Relaxed structures from a DFT study of a free-standing (001) film of 6 cation layers cut from polar orthorhombic (Pca21) ZrO2; polar axis c, at -3% biaxial strain, with 1 × (OH⁻ added on the positive face and H⁺ added on the negative face) per 25 Å² cell

They can include metastable forms, forms that only their symmetry keeps from distorting, and reference structures, such as a clean host or a free molecule. Many lattices were held, and may come from another functional. Learned potentials proposed many of the starting structures, and made any amorphous part.

A film (2 H, 25 O and 12 Zr atoms), relaxed in r2SCAN+rVV10:
39
Lattice="4.9104 0 0 0 5.115 0 0 0 30.2" pbc="T T F"
H 1.4 2.028 7.014
O 2.115 1.357 7.121
O 0.398 3.197 7.775
O 4.264 0.472 8.249
Zr 3.629 2.312 8.444
Zr 1.182 4.985 8.458
O 2.623 3.795 9.522
O 2.131 1.259 9.722
O 4.415 2.019 10.432
O 0.431 4.525 10.452
Zr 3.546 0.171 10.935
Zr 1.313 2.723 11.007
O 2.697 3.872 12.218
O 2.222 1.312 12.273
O 4.504 0.616 12.905
O 0.424 3.166 12.961
Zr 3.59 2.377 13.563
Zr 1.319 4.948 13.563
O 2.692 3.79 14.84
O 2.229 1.227 14.857
O 4.522 1.915 15.496
O 0.399 4.482 15.509
Zr 3.58 0.162 16.158
Zr 1.336 2.722 16.15
O 2.688 3.876 17.443
O 2.227 1.328 17.456
O 4.506 0.642 18.103
O 0.389 3.197 18.075
Zr 1.306 4.952 18.744
Zr 3.61 2.392 18.771
O 2.211 1.254 20.032
O 2.665 3.812 19.979
O 0.334 4.457 20.694
O 4.51 1.937 20.844
Zr 3.472 0.132 21.316
Zr 1.438 2.776 21.36
O 2.539 3.997 22.536
O 2.195 1.371 22.712
H 1.855 0.602 23.186

A film (2 H, 25 O and 12 Zr atoms), relaxed in r2SCAN+rVV10:
39
Lattice="4.9104 0 0 0 5.115 0 0 0 30.3" pbc="T T F"
H 1.405 2.054 6.995
O 2.12 1.382 7.101
O 0.405 3.22 7.757
O 4.271 0.496 8.222
Zr 3.636 2.335 8.425
Zr 1.188 5.01 8.434
O 2.627 3.819 9.503
O 2.136 1.281 9.702
O 4.418 2.039 10.411
O 0.432 4.548 10.43
Zr 3.548 0.193 10.918
Zr 1.315 2.746 10.984
O 2.697 3.894 12.199
O 2.222 1.334 12.253
O 4.502 0.637 12.886
O 0.422 3.189 12.937
Zr 3.59 2.399 13.543
Zr 1.318 4.97 13.542
O 2.226 1.249 14.838
O 2.689 3.81 14.818
O 4.52 1.937 15.473
O 0.397 4.501 15.488
Zr 3.578 0.182 16.134
Zr 1.335 2.743 16.131
O 2.224 1.349 17.44
O 2.685 3.898 17.419
O 4.505 0.661 18.064
O 0.388 3.217 18.065
Zr 1.303 4.979 18.712
Zr 3.615 2.402 18.76
O 2.653 3.839 19.948
O 2.201 1.26 20.025
O 0.325 4.494 20.693
O 4.511 1.946 20.767
Zr 3.452 0.128 21.334
Zr 1.415 2.792 21.283
O 2.595 3.931 22.508
O 2.229 1.408 22.68
H 2.641 2.019 23.305

A film (2 H, 25 O and 12 Zr atoms), relaxed in r2SCAN+rVV10:
39
Lattice="4.9104 0 0 0 5.115 0 0 0 29.9" pbc="T T F"
O 2.052 1.41 6.977
H 0.977 2.501 7.022
O 0.327 3.219 7.337
O 4.284 0.455 8.016
Zr 3.506 2.25 8.138
Zr 1.22 5.054 8.166
O 2.596 3.78 9.207
O 2.129 1.248 9.494
O 4.412 2.02 10.161
O 0.44 4.521 10.19
Zr 3.57 0.169 10.676
Zr 1.292 2.728 10.759
O 2.227 1.316 12.02
O 2.7 3.877 11.952
O 4.51 0.622 12.638
O 0.425 3.173 12.704
Zr 3.587 2.381 13.301
Zr 1.326 4.956 13.3
O 2.231 1.233 14.598
O 2.693 3.796 14.577
O 4.522 1.92 15.233
O 0.4 4.489 15.249
Zr 3.581 0.168 15.897
Zr 1.335 2.728 15.888
O 2.226 1.334 17.195
O 2.687 3.882 17.181
O 4.504 0.648 17.841
O 0.388 3.203 17.813
Zr 3.609 2.398 18.51
Zr 1.304 4.958 18.481
O 2.662 3.819 19.717
O 2.208 1.26 19.769
O 0.331 4.464 20.432
O 4.507 1.942 20.579
Zr 3.469 0.137 21.054
Zr 1.434 2.783 21.096
O 2.536 4.002 22.273
O 2.19 1.376 22.447
H 1.849 0.608 22.923
